Relaxed structures from a DFT study of gaseous HfO2; name: hafnium dioxide

They can include metastable forms and fragments. An ion may have rearranged or come apart. Learned potentials proposed many of the starting structures.

The neutral form of HfO2 (1 Hf and 2 O atoms, singlet), relaxed in ωB97X-D3(BJ):
3
pbc="F F F"
Hf -0.422 0.392 -0.366
O -0.6 -1.361 -0.129
O 1.022 0.969 0.495

The cation of HfO2 (1 Hf and 2 O atoms, charge +1, doublet), relaxed in ωB97X-D3(BJ):
3
pbc="F F F"
Hf -0.62 0.468 0.057
O 0.965 0.258 1.079
O -0.344 -0.726 -1.136

The anion of HfO2 (1 Hf and 2 O atoms, charge -1, doublet), relaxed in ωB97X-D3(BJ):
3
pbc="F F F"
Hf -0.531 0.369 0.154
O 0.995 0.355 1.145
O -0.464 -0.723 -1.299
